Relaxed surfaces of ThPd3 (Pm-3m)

Miller indices refer to the conventional cell with roughly a = 4.2 Å. A slab's termination, or an adsorbate's site, needn't be the most stable one. Unless it was free, the lattice is the bulk crystal's, which may come from another functional.

A (111) slab with H added as an adsorbate (HPd9Th3), relaxed in RPBE with the first 8 atoms held:
13
Lattice="6.0199 0 0 3.01 5.2134 0 0 0 20.5352" pbc="T T F"
Th 0 0 6.562
Pd 4.529 2.615 6.631
Pd 7.511 2.615 6.631
Pd 6.02 5.198 6.631
Pd 1.505 0.869 9.018
Pd 4.515 0.869 9.018
Pd 3.01 3.476 9.018
Th 6.02 3.476 9.018
Th 3.01 1.737 11.459
Pd 6.02 1.733 11.454
Pd 4.512 4.346 11.453
Pd 7.528 4.346 11.454
H 6.02 3.475 12.201

A (111) slab with H added as an adsorbate (HPd9Th3), relaxed in RPBE with the first 8 atoms held:
13
Lattice="6.0199 0 0 3.01 5.2134 0 0 0 20.5352" pbc="T T F"
Th 0 0 6.562
Pd 4.529 2.615 6.631
Pd 7.511 2.615 6.631
Pd 6.02 5.198 6.631
Pd 1.505 0.869 9.018
Pd 4.515 0.869 9.018
Pd 3.01 3.476 9.018
Th 6.02 3.476 9.018
Pd 6.02 1.683 11.39
Pd 4.493 4.282 11.44
Pd 7.546 4.282 11.44
Th 3.01 1.72 11.476
H 6.02 4.275 12.394

A (111) slab with CO added as an adsorbate (COPd9Th3), relaxed in RPBE with the first 8 atoms held:
14
Lattice="6.0199 0 0 3.01 5.2134 0 0 0 20.5352" pbc="T T F"
Th 0 0 6.562
Pd 4.529 2.615 6.631
Pd 7.511 2.615 6.631
Pd 6.02 5.198 6.631
Pd 1.505 0.869 9.018
Pd 4.515 0.869 9.018
Pd 3.01 3.476 9.018
Th 6.02 3.476 9.018
Th 3.008 1.74 11.47
Pd 6.019 1.741 11.509
Pd 4.512 4.348 11.508
Pd 7.523 4.347 11.507
C 6.02 3.477 12.842
O 6.018 3.48 14.035

A (111) slab with CO added as an adsorbate (COPd9Th3), relaxed in RPBE with the first 8 atoms held:
14
Lattice="6.0199 0 0 3.01 5.2134 0 0 0 20.5352" pbc="T T F"
Th 0 0 6.562
Pd 4.529 2.615 6.631
Pd 7.511 2.615 6.631
Pd 6.02 5.198 6.631
Pd 1.505 0.869 9.018
Pd 4.515 0.869 9.018
Pd 3.01 3.476 9.018
Th 6.02 3.476 9.018
Pd 4.451 4.381 11.405
Th 3.045 1.717 11.486
Pd 6.03 1.734 11.522
Pd 7.533 4.338 11.522
C 6.547 3.171 12.961
O 6.399 3.257 14.134

A (111) slab with CO added as an adsorbate (COPd9Th3), relaxed in RPBE with the first 8 atoms held:
14
Lattice="6.0199 0 0 3.01 5.2134 0 0 0 20.5352" pbc="T T F"
Th 0 0 6.562
Pd 4.529 2.615 6.631
Pd 7.511 2.615 6.631
Pd 6.02 5.198 6.631
Pd 1.505 0.869 9.018
Pd 4.515 0.869 9.018
Pd 3.01 3.476 9.018
Th 6.02 3.476 9.018
Pd 5.946 1.786 11.384
Pd 7.449 4.38 11.384
Th 2.982 1.754 11.478
Pd 4.358 4.438 11.584
C 4.097 4.597 13.506
O 4.078 4.623 14.666
